Relaxed structures from a DFT study of SiH2I2 adsorbed on bare anatase TiO2(101)

They can include metastable forms and reference structures, such as a clean host or a free molecule. Learned potentials proposed many of the starting structures, and made any amorphous part.

A slab (H2I2O96SiTi48), relaxed in r2SCAN+rVV10 with the first 36 atoms held:
149
Lattice="11.3252 0 0 0 10.2475 0 0 0 34" pbc="T T F"
O 3.773 1.525 5
O 7.548 1.525 5
O 11.323 1.525 5
O 1.885 6.649 5
O 5.661 6.649 5
O 9.436 6.649 5
O 1.886 3.627 5.66
O 5.661 3.627 5.66
O 9.436 3.627 5.66
O 3.773 8.751 5.66
O 7.548 8.751 5.66
O 11.323 8.751 5.66
Ti 3.774 3.12 5.878
Ti 7.549 3.12 5.878
Ti 11.324 3.12 5.878
Ti 1.886 8.243 5.878
Ti 5.661 8.243 5.878
Ti 9.436 8.243 5.878
Ti 3.773 0.345 6.408
Ti 7.548 0.345 6.408
Ti 11.323 0.345 6.408
O 3.773 5.083 6.402
O 7.548 5.083 6.402
O 11.323 5.083 6.402
Ti 1.885 5.469 6.408
Ti 5.66 5.469 6.408
Ti 9.435 5.469 6.408
O 1.886 10.207 6.402
O 5.661 10.207 6.402
O 9.436 10.207 6.402
O 3.773 2.171 7.378
O 7.549 2.171 7.378
O 11.324 2.171 7.378
O 1.886 7.295 7.378
O 5.661 7.295 7.378
O 9.436 7.295 7.378
O 5.66 5.041 8.449
O 1.887 5.041 8.456
O 9.437 5.043 8.45
O 3.772 10.164 8.451
O 7.55 10.163 8.451
O 11.323 10.16 8.464
Ti 11.322 1.643 9.313
Ti 3.775 1.673 9.32
Ti 7.551 1.671 9.32
Ti 1.883 6.799 9.31
Ti 5.661 6.796 9.32
Ti 9.436 6.794 9.319
O 1.885 2.07 9.371
O 5.661 2.071 9.368
O 9.438 2.067 9.371
O -0.001 7.192 9.376
O 3.771 7.193 9.371
O 7.548 7.195 9.37
O 0 3.566 9.94
O 3.773 3.564 9.946
O 7.55 3.565 9.94
O 1.886 8.687 9.945
O 5.66 8.689 9.945
O 9.436 8.688 9.949
Ti 1.878 3.938 9.992
Ti 9.444 3.947 9.99
Ti 5.663 3.951 9.988
Ti 3.772 9.075 9.99
Ti 7.549 9.076 9.993
Ti 11.322 9.06 10.046
O 3.771 0.613 10.843
O 7.546 0.611 10.841
O 1.876 5.738 10.848
O 5.659 5.735 10.841
O 9.439 5.737 10.844
O 0.005 0.612 10.853
O 1.885 3.537 11.975
O 5.663 3.537 11.958
O 9.445 3.535 11.951
O 0.001 8.649 11.993
O 3.763 8.659 11.957
O 7.555 8.658 11.961
Ti 3.784 0.2 12.806
Ti 7.553 0.198 12.81
Ti 11.317 0.153 12.806
Ti 5.659 5.323 12.807
Ti 9.431 5.325 12.802
Ti 1.876 5.35 12.765
O 1.886 0.585 12.874
O 5.662 0.583 12.856
O 9.439 0.58 12.854
O 3.766 5.713 12.852
O 7.545 5.706 12.863
O 11.323 5.705 12.889
O 3.776 2.072 13.441
O 7.549 2.078 13.419
O 5.661 7.206 13.411
O 0.002 2.076 13.451
Ti 1.876 2.446 13.486
Ti 5.665 2.481 13.482
Ti 9.446 2.472 13.475
O 1.886 7.197 13.467
O 9.431 7.195 13.458
Ti 3.774 7.601 13.479
Ti 7.546 7.605 13.49
Ti 11.316 7.565 13.635
O 5.632 4.239 14.348
O 9.424 4.232 14.333
O 3.781 9.36 14.344
O 7.547 9.363 14.348
O 1.888 4.255 14.358
O 11.315 9.374 14.366
O 5.688 1.996 15.429
O 9.416 1.993 15.415
O 3.839 7.122 15.425
O 7.516 7.124 15.437
O 1.91 2.034 15.467
O 11.308 7.139 15.517
Ti 1.824 3.949 16.239
Ti 5.639 3.82 16.393
Ti 9.411 3.855 16.353
O 3.753 4.191 16.426
O 7.527 4.225 16.363
O 11.306 4.263 16.356
Ti 3.815 8.94 16.372
Ti 7.562 8.945 16.398
Ti 11.283 8.913 16.377
O 5.668 9.339 16.39
O 9.425 9.347 16.385
O 1.895 9.357 16.355
Ti 1.893 0.937 16.88
Ti 5.687 1.051 16.928
Ti 9.443 1.074 16.932
Ti 3.783 6.175 16.929
Ti 7.527 6.175 16.942
O 1.901 5.714 17.016
O 0.001 0.571 17.091
O 3.786 0.559 17.108
O 9.395 5.688 17.14
O 7.554 0.547 17.161
O 5.65 5.653 17.178
Ti 11.285 6.16 17.259
O 5.65 2.644 17.808
O 9.424 2.69 17.767
O 3.764 7.782 17.791
O 7.542 7.782 17.808
O 1.702 2.698 17.884
O 11.286 7.878 17.859
H 2.063 0.687 19.027
Si 1.609 2.096 19.41
I 0.249 5.248 19.81
H 2.59 2.691 20.328
I 10.887 1.467 20.569

A slab (H2I2O96SiTi48), relaxed in r2SCAN+rVV10 with the first 36 atoms held:
149
Lattice="11.3252 0 0 0 10.2475 0 0 0 34" pbc="T T F"
O 3.773 1.525 5
O 7.548 1.525 5
O 11.323 1.525 5
O 1.885 6.649 5
O 5.661 6.649 5
O 9.436 6.649 5
O 1.886 3.627 5.66
O 5.661 3.627 5.66
O 9.436 3.627 5.66
O 3.773 8.751 5.66
O 7.548 8.751 5.66
O 11.323 8.751 5.66
Ti 3.774 3.12 5.878
Ti 7.549 3.12 5.878
Ti 11.324 3.12 5.878
Ti 1.886 8.243 5.878
Ti 5.661 8.243 5.878
Ti 9.436 8.243 5.878
Ti 3.773 0.345 6.408
Ti 7.548 0.345 6.408
Ti 11.323 0.345 6.408
O 3.773 5.083 6.402
O 7.548 5.083 6.402
O 11.323 5.083 6.402
Ti 1.885 5.469 6.408
Ti 5.66 5.469 6.408
Ti 9.435 5.469 6.408
O 1.886 10.207 6.402
O 5.661 10.207 6.402
O 9.436 10.207 6.402
O 3.773 2.171 7.378
O 7.549 2.171 7.378
O 11.324 2.171 7.378
O 1.886 7.295 7.378
O 5.661 7.295 7.378
O 9.436 7.295 7.378
O 9.438 5.041 8.45
O 7.548 10.165 8.45
O 1.886 5.036 8.46
O 5.659 5.041 8.452
O 3.774 10.164 8.458
O 11.323 10.165 8.454
Ti 3.777 1.663 9.319
Ti 7.548 1.672 9.32
Ti 11.321 1.669 9.32
Ti 1.886 6.785 9.303
Ti 5.66 6.796 9.32
Ti 9.436 6.797 9.319
O 1.887 2.07 9.37
O 5.66 2.071 9.371
O 9.436 2.072 9.37
O 0.001 7.193 9.373
O 3.769 7.192 9.374
O 7.548 7.196 9.369
O 0 3.564 9.947
O 3.773 3.564 9.949
O 7.548 3.566 9.948
O 1.886 8.688 9.941
O 5.658 8.69 9.943
O 9.437 8.69 9.943
Ti 1.888 3.928 10.017
Ti 5.66 3.953 9.996
Ti 9.437 3.952 9.992
Ti 0.002 9.074 9.999
Ti 3.769 9.07 10.009
Ti 7.548 9.076 9.991
O 0.009 0.619 10.848
O 7.549 0.613 10.839
O 1.885 5.73 10.845
O 5.66 5.739 10.842
O 9.434 5.737 10.839
O 3.765 0.615 10.851
O 1.887 3.518 11.999
O 5.648 3.54 11.963
O 9.453 3.538 11.959
O 0.003 8.667 11.96
O 3.77 8.661 11.972
O 7.544 8.664 11.957
Ti 3.783 0.196 12.811
Ti 7.549 0.204 12.808
Ti 11.318 0.206 12.813
Ti 1.885 5.324 12.751
Ti 5.659 5.33 12.81
Ti 9.432 5.33 12.805
O 1.888 0.598 12.893
O 5.659 0.593 12.859
O 9.44 0.595 12.856
O 0.001 5.712 12.856
O 3.768 5.713 12.859
O 7.546 5.715 12.854
O 7.549 2.089 13.409
O 1.884 7.203 13.439
O 5.659 7.204 13.442
O 9.435 7.208 13.421
O 0 2.073 13.493
O 3.776 2.073 13.486
Ti 5.663 2.488 13.494
Ti 9.432 2.489 13.491
Ti 0.002 7.6 13.488
Ti 3.766 7.593 13.518
Ti 7.547 7.61 13.487
Ti 1.891 2.435 13.586
O 1.887 4.272 14.35
O 5.655 4.252 14.347
O 9.426 4.251 14.341
O 0.002 9.368 14.342
O 3.775 9.365 14.349
O 7.551 9.37 14.342
O 5.724 2.02 15.431
O 9.378 2.016 15.434
O 7.562 7.128 15.433
O 11.294 7.144 15.427
O 3.781 7.133 15.46
O 1.904 2.078 15.585
Ti 1.896 3.893 16.209
O 11.316 4.262 16.328
Ti 5.662 3.855 16.389
Ti 9.447 3.853 16.384
O 3.766 4.24 16.386
O 7.551 4.239 16.384
Ti 3.814 8.979 16.366
Ti 7.553 8.953 16.399
Ti 11.291 8.981 16.368
O 1.887 9.436 16.389
O 5.678 9.353 16.366
O 9.428 9.354 16.365
Ti 5.684 1.08 16.937
Ti 9.419 1.077 16.939
Ti 7.552 6.181 16.937
Ti 11.318 6.203 16.943
Ti 3.769 6.206 17.017
O 3.817 0.602 17.074
O 11.286 0.584 17.1
O 1.875 5.725 17.07
O 7.555 0.543 17.191
Ti 1.888 0.918 17.19
O 5.669 5.691 17.151
O 9.435 5.681 17.174
O 5.661 2.684 17.8
O 9.48 2.684 17.804
O 3.792 7.848 17.802
O 7.551 7.79 17.807
O 11.322 7.822 17.785
O 1.755 2.883 17.965
H 0.41 4.74 19.082
Si 1.449 3.705 19.344
I 1.969 0.069 19.748
I 3.489 4.959 19.975
H 1.075 2.872 20.492

A slab (H2I2O96SiTi48), relaxed in r2SCAN+rVV10 with the first 36 atoms held:
149
Lattice="11.3252 0 0 0 10.2475 0 0 0 34" pbc="T T F"
O 3.773 1.525 5
O 7.548 1.525 5
O 11.323 1.525 5
O 1.885 6.649 5
O 5.661 6.649 5
O 9.436 6.649 5
O 1.886 3.627 5.66
O 5.661 3.627 5.66
O 9.436 3.627 5.66
O 3.773 8.751 5.66
O 7.548 8.751 5.66
O 11.323 8.751 5.66
Ti 3.774 3.12 5.878
Ti 7.549 3.12 5.878
Ti 11.324 3.12 5.878
Ti 1.886 8.243 5.878
Ti 5.661 8.243 5.878
Ti 9.436 8.243 5.878
Ti 3.773 0.345 6.408
Ti 7.548 0.345 6.408
Ti 11.323 0.345 6.408
O 3.773 5.083 6.402
O 7.548 5.083 6.402
O 11.323 5.083 6.402
Ti 1.885 5.469 6.408
Ti 5.66 5.469 6.408
Ti 9.435 5.469 6.408
O 1.886 10.207 6.402
O 5.661 10.207 6.402
O 9.436 10.207 6.402
O 3.773 2.171 7.378
O 7.549 2.171 7.378
O 11.324 2.171 7.378
O 1.886 7.295 7.378
O 5.661 7.295 7.378
O 9.436 7.295 7.378
O 5.66 5.043 8.446
O 9.436 5.045 8.449
O 1.886 5.043 8.454
O 3.771 10.163 8.453
O 7.551 10.162 8.452
O 11.323 10.157 8.466
Ti 0 1.657 9.312
Ti 3.773 1.67 9.32
Ti 7.549 1.67 9.32
Ti 1.886 6.789 9.317
Ti 5.66 6.798 9.318
Ti 9.435 6.798 9.319
O 1.883 2.065 9.376
O 5.661 2.069 9.368
O 9.44 2.066 9.374
O 3.772 7.197 9.37
O 7.549 7.198 9.368
O 11.324 7.198 9.371
O -0.001 3.564 9.931
O 3.772 3.566 9.935
O 7.55 3.566 9.935
Ti 1.882 3.945 10.004
Ti 9.441 3.949 9.987
Ti 5.661 3.951 9.984
O 1.884 8.688 9.956
O 5.66 8.69 9.952
O 9.438 8.688 9.959
Ti 0.001 9.059 10.026
Ti 3.77 9.075 9.996
Ti 7.548 9.077 9.996
O 3.775 0.613 10.844
O 7.548 0.612 10.842
O 1.875 5.739 10.847
O 5.663 5.737 10.835
O 9.446 5.743 10.843
O 0.003 0.604 10.855
O 5.655 3.541 11.946
O 9.446 3.544 11.944
O 1.881 3.535 11.961
O -0.001 8.642 12.019
O 3.758 8.659 11.963
O 7.558 8.66 11.968
Ti 0.003 0.185 12.783
Ti 3.776 0.2 12.811
Ti 7.549 0.198 12.813
Ti 1.889 5.321 12.802
Ti 5.661 5.33 12.799
Ti 9.432 5.335 12.8
O 3.77 5.719 12.849
O 1.883 0.577 12.87
O 5.663 0.577 12.863
O 9.444 0.579 12.855
O 7.551 5.721 12.85
O 11.324 5.723 12.892
O -0.001 2.077 13.433
O 3.775 2.078 13.425
O 7.548 2.085 13.394
O 5.661 7.21 13.415
Ti 1.882 2.466 13.51
Ti 5.664 2.484 13.472
Ti 9.443 2.472 13.459
O 1.883 7.192 13.501
O 9.436 7.193 13.493
Ti 3.773 7.604 13.493
Ti 7.546 7.609 13.5
Ti 0 7.564 13.602
O 1.893 4.24 14.331
O 5.666 4.241 14.329
O 9.432 4.236 14.325
O 3.774 9.368 14.349
O 7.57 9.372 14.358
O 11.323 9.384 14.39
O 1.9 2.009 15.445
O 5.682 2 15.419
O 9.387 2.006 15.394
O 3.833 7.136 15.431
O 7.485 7.134 15.439
O 11.305 7.184 15.591
Ti 1.935 3.846 16.344
Ti 9.392 3.85 16.334
O 3.794 4.234 16.332
O 0.001 4.291 16.344
Ti 0.014 9.01 16.287
Ti 5.657 3.822 16.381
O 7.534 4.22 16.351
Ti 3.776 8.976 16.382
Ti 7.552 8.953 16.406
O 5.668 9.349 16.389
O 9.448 9.323 16.442
O 1.894 9.38 16.385
Ti 5.671 1.055 16.924
Ti 9.43 1.077 16.906
Ti 3.795 6.196 16.936
Ti 7.524 6.184 16.939
O 11.306 0.611 17.018
Ti 1.898 1.081 17.015
O 3.793 0.572 17.126
O 1.929 5.701 17.093
O 9.395 5.701 17.061
Ti 0 6.016 17.122
O 7.551 0.55 17.154
O 5.659 5.653 17.19
O 1.932 2.741 17.781
O 5.657 2.662 17.792
O 9.431 2.685 17.752
O 3.757 7.802 17.798
O 7.548 7.779 17.815
O 0.165 7.923 17.991
Si 0.666 8.101 19.553
I 11.229 5.055 19.715
I 1.478 0.249 19.892
H 1.912 7.401 19.869
H 10.885 8.102 20.516
